Relaxed crystal structures

Zn2MoTc2N6 (Cm), relaxed in r2SCAN:
{"group": "Cm", "cell": {"a": 4.899, "b": 8.482, "c": 5.671, "beta": 106.85}, "sites": [["Mo", "2a", 0, 0, 0], ["Tc", "4b", 0.0073, 0.3343, 0.0149], ["Zn", "4b", 0.8377, 0.3336, 0.5089], ["N", "2a", 0.4074, 0, 0.241], ["N", "4b", 0.4203, 0.3303, 0.2426], ["N", "2a", 0.2663, 0, 0.7786], ["N", "4b", 0.258, 0.3296, 0.7788]]}

Zn2MoTc2N6 (P1), relaxed in r2SCAN:
{"group": "P1", "cell": {"a": 4.898, "b": 4.906, "c": 5.705, "alpha": 99.15, "beta": 98.35, "gamma": 120.2}, "sites": [["Tc", "1a", 0, 0, 0], ["Mo", "1a", 0.6744, 0.3432, 0.0183], ["Tc", "1a", 0.3422, 0.674, 0.0167], ["Zn", "1a", 0.4991, 0.1613, 0.512], ["Zn", "1a", 0.1734, 0.4909, 0.5122], ["N", "1a", 0.4057, 0.4105, 0.2433], ["N", "1a", 0.0963, 0.7626, 0.2431], ["N", "1a", 0.7564, 0.0919, 0.2421], ["N", "1a", 0.2615, 0.2608, 0.7812], ["N", "1a", 0.9266, 0.5844, 0.7792], ["N", "1a", 0.5855, 0.9218, 0.7801]]}

Zn2MoTc2N6 (Cm), relaxed in r2SCAN:
{"group": "Cm", "cell": {"a": 4.921, "b": 8.498, "c": 5.945, "beta": 105.93}, "sites": [["Mo", "2a", 0, 0, 0], ["Tc", "4b", 0.0108, 0.3355, 0.0147], ["Zn", "4b", 0.8496, 0.3323, 0.5524], ["N", "2a", 0.746, 0, 0.2209], ["N", "4b", 0.7443, 0.3342, 0.2236], ["N", "2a", 0.5916, 0, 0.7841], ["N", "4b", 0.603, 0.3298, 0.7885]]}

ZnTiN2 (Cm), relaxed in r2SCAN:
{"group": "Cm", "cell": {"a": 5.352, "b": 3.046, "c": 5.203, "beta": 89.6}, "sites": [["Ti", "2a", 0.022, 0, 0], ["N", "2a", 0.3415, 0, 0.1778], ["Zn", "2a", 0.3382, 0, 0.5486], ["N", "2a", 0.6674, 0, 0.7531]]}

MgZnMo2N4 (Pm), relaxed in r2SCAN:
{"group": "Pm", "cell": {"a": 5.025, "b": 2.906, "c": 5.612, "beta": 107.37}, "sites": [["Mo", "1a", 0, 0, 0], ["Mo", "1b", 0.5003, 0.5, 0.0013], ["Zn", "1a", 0.8317, 0, 0.497], ["Mg", "1b", 0.3295, 0.5, 0.489], ["N", "1a", 0.4145, 0, 0.2431], ["N", "1b", 0.9136, 0.5, 0.2413], ["N", "1a", 0.256, 0, 0.7584], ["N", "1b", 0.75, 0.5, 0.7594]]}

ZnSiN2 (P41212), relaxed in r2SCAN:
{"group": "P4_12_12", "cell": {"a": 5.205, "c": 6.268}, "sites": [["Si", "4a", 0.181, 0.181, 0], ["Zn", "4a", 0.8116, 0.8116, 0], ["N", "8b", 0.3465, 0.2869, 0.7777]]}
